Relaxed point defects in W3N5MnMg (P63mc)

Each is one defect in a periodic cell, named by the atoms that it adds and removes. Nearby atoms may have rearranged, and its site needn't be the most stable one. Unless it was free, the lattice is the bulk crystal's, which may come from another functional.

One N vacancy (Mg24Mn24N119W72, net moment 0.1 μB), relaxed in r2SCAN:
239
Lattice="0 -10.0626 0 8.7235 5.0313 0 0 0 27.258" pbc="T T T"
W 0 -0.04 -0.002
N 0 -6.755 1.285
N 2.911 -6.75 1.286
N 1.454 -4.238 1.288
N 4.359 -4.234 1.286
N 7.269 -4.234 1.285
N 0 -1.717 1.287
N 2.907 -1.717 1.288
N 5.813 -1.719 1.286
N 1.455 0.797 1.285
N 4.364 0.798 1.286
N 7.27 0.793 1.288
N 5.817 3.314 1.288
Mn 1.45 -5.883 2.724
Mn 4.361 -5.863 2.717
Mn 0 -3.353 2.721
Mn 5.812 -3.356 2.72
Mn 2.892 -3.347 2.721
Mn 7.274 -0.852 2.724
Mn 4.363 -0.832 2.717
Mn 2.912 1.675 2.72
Mn 5.832 1.684 2.721
Mn 0 -8.397 2.762
Mn 7.277 -5.863 2.754
Mn 1.446 -0.832 2.754
N 0 -10.028 4.217
N 1.478 -7.506 4.225
N 4.367 -7.507 4.24
N 0 -5.001 4.24
N 2.91 -4.995 4.24
N 5.8 -4.978 4.226
N 1.448 -2.503 4.226
N 4.357 -2.476 4.24
N 7.245 -2.475 4.225
N 5.814 0.036 4.24
N 2.923 0.053 4.226
N 7.276 2.528 4.226
W 0 -8.36 5.536
W 2.898 -8.35 5.508
W 1.451 -5.83 5.513
W 4.367 -5.83 5.514
W 7.284 -5.82 5.537
W 0 -3.299 5.508
W 2.907 -3.308 5.514
W 5.826 -3.319 5.508
W 1.44 -0.788 5.537
W 4.357 -0.798 5.514
W 7.273 -0.799 5.513
W 5.816 1.723 5.514
N 1.437 -7.503 6.932
N 4.343 -7.515 6.934
N 0 -4.963 6.935
N 2.907 -4.987 6.932
N 5.824 -5.002 6.933
N 1.461 -2.457 6.933
N 4.381 -2.484 6.934
N 7.286 -2.472 6.932
N 2.899 0.029 6.933
N 5.817 0.044 6.932
N 7.263 2.574 6.933
W 0 -8.363 8.319
W 2.896 -8.35 8.346
W 1.449 -5.831 8.342
W 4.368 -5.829 8.342
W 7.286 -5.816 8.32
W 0 -3.296 8.347
W 2.906 -3.305 8.342
W 5.828 -3.318 8.346
W 1.437 -0.785 8.32
W 4.356 -0.797 8.342
W 7.274 -0.8 8.342
W 5.818 1.726 8.342
N 0 -10.019 9.645
N 1.479 -7.496 9.632
N 4.366 -7.5 9.622
N 0 -4.992 9.622
N 2.908 -4.987 9.62
N 5.797 -4.969 9.632
N 1.447 -2.496 9.632
N 4.357 -2.469 9.622
N 7.245 -2.465 9.632
N 5.815 0.044 9.62
N 2.926 0.062 9.632
N 7.276 2.535 9.632
Mg 1.447 -9.183 10.964
Mg 0 -6.678 10.966
Mg 2.91 -6.665 10.981
Mg 5.828 -6.656 10.967
Mg 7.276 -4.152 10.964
Mg 1.451 -4.149 10.981
Mg 4.362 -4.145 10.981
Mg 0 -1.625 10.964
Mg 2.895 -1.625 10.967
Mg 5.813 -1.634 10.981
Mg 4.361 0.886 10.981
Mg 7.272 0.882 10.981
N 0 -8.34 12.32
N 2.907 -8.34 12.318
N 1.453 -5.825 12.315
N 4.363 -5.825 12.316
N 7.27 -5.824 12.32
N 0 -3.308 12.318
N 2.908 -3.308 12.316
N 5.816 -3.309 12.318
N 1.454 -0.793 12.32
N 4.361 -0.794 12.316
N 7.271 -0.794 12.315
N 5.816 1.724 12.316
W 0 -10.017 13.618
W 1.454 -7.502 13.618
W 4.362 -7.501 13.618
W 0 -4.986 13.618
W 2.908 -4.986 13.618
W 5.816 -4.986 13.618
W 1.454 -2.47 13.618
W 4.361 -2.47 13.618
W 7.27 -2.47 13.618
W 2.908 0.046 13.618
W 5.816 0.046 13.618
W 7.27 2.561 13.618
N 0 -8.339 14.913
N 2.908 -8.339 14.913
N 1.454 -5.823 14.912
N 4.362 -5.823 14.912
N 7.269 -5.823 14.913
N 0 -3.308 14.913
N 2.908 -3.308 14.912
N 5.815 -3.307 14.913
N 1.454 -0.792 14.913
N 4.362 -0.792 14.912
N 7.269 -0.792 14.912
N 5.816 1.724 14.912
Mn 0 -6.722 16.332
Mn 2.907 -6.722 16.332
Mn 1.454 -4.207 16.332
Mn 4.361 -4.207 16.332
Mn 7.269 -4.207 16.332
Mn 0 -1.691 16.332
Mn 2.909 -1.691 16.332
Mn 5.816 -1.691 16.332
Mn 1.454 0.825 16.332
Mn 4.362 0.825 16.332
Mn 7.27 0.825 16.332
Mn 5.815 3.34 16.332
N 1.454 -7.587 17.868
N 0 -5.071 17.868
N 2.908 -5.071 17.868
N 5.816 -5.071 17.868
N 1.454 -2.556 17.868
N 4.362 -2.556 17.868
N 7.27 -2.556 17.868
N 0 -0.04 17.868
N 2.908 -0.04 17.868
N 5.816 -0.04 17.868
N 4.362 2.476 17.868
N 7.27 2.476 17.868
W 0 -6.753 19.139
W 2.908 -6.753 19.139
W 1.454 -4.238 19.139
W 4.362 -4.238 19.139
W 7.27 -4.238 19.139
W 0 -1.722 19.139
W 2.908 -1.722 19.139
W 5.816 -1.722 19.139
W 1.454 0.794 19.139
W 4.362 0.794 19.139
W 7.27 0.794 19.139
W 5.816 3.309 19.139
N 1.454 -7.591 20.563
N 0 -5.075 20.563
N 2.908 -5.075 20.563
N 5.816 -5.075 20.563
N 1.454 -2.559 20.563
N 4.362 -2.559 20.563
N 7.27 -2.559 20.563
N 0 -0.044 20.563
N 2.908 -0.044 20.563
N 5.816 -0.044 20.563
N 4.362 2.472 20.563
N 7.27 2.472 20.563
W 0 -6.751 21.978
W 2.908 -6.751 21.978
W 1.454 -4.235 21.978
W 4.362 -4.235 21.978
W 7.27 -4.235 21.978
W 0 -1.719 21.978
W 2.908 -1.719 21.978
W 5.816 -1.719 21.978
W 1.454 0.796 21.978
W 4.362 0.796 21.978
W 7.27 0.796 21.978
W 5.816 3.312 21.978
N 1.454 -7.59 23.26
N 0 -5.074 23.26
N 2.908 -5.074 23.26
N 5.816 -5.074 23.26
N 1.454 -2.558 23.26
N 4.362 -2.558 23.26
N 7.27 -2.558 23.26
N 0 -0.043 23.26
N 2.908 -0.043 23.26
N 5.816 -0.043 23.26
N 4.362 2.473 23.26
N 7.27 2.473 23.26
Mg 0 -8.427 24.625
Mg 1.454 -5.912 24.625
Mg 4.362 -5.911 24.624
Mg 0 -3.396 24.625
Mg 2.907 -3.396 24.625
Mg 5.816 -3.396 24.625
Mg 1.454 -0.88 24.625
Mg 4.362 -0.88 24.624
Mg 7.27 -0.881 24.625
Mg 2.908 1.635 24.625
Mg 5.816 1.635 24.625
Mg 7.27 4.151 24.625
N 0 -6.75 25.949
N 2.908 -6.749 25.948
N 1.453 -4.234 25.949
N 4.361 -4.234 25.948
N 7.27 -4.234 25.949
N 0 -1.718 25.95
N 2.907 -1.718 25.949
N 5.816 -1.718 25.948
N 1.454 0.798 25.949
N 4.362 0.798 25.948
N 7.27 0.798 25.949
N 5.816 3.313 25.949
W 1.454 -7.588 27.254
W 0 -5.073 27.254
W 2.907 -5.072 27.252
W 5.816 -5.071 27.254
W 1.453 -2.555 27.255
W 4.361 -2.555 27.253
W 7.27 -2.557 27.254
W 2.907 -0.04 27.254
W 5.816 -0.04 27.252
W 4.363 2.476 27.253
W 7.27 2.476 27.255
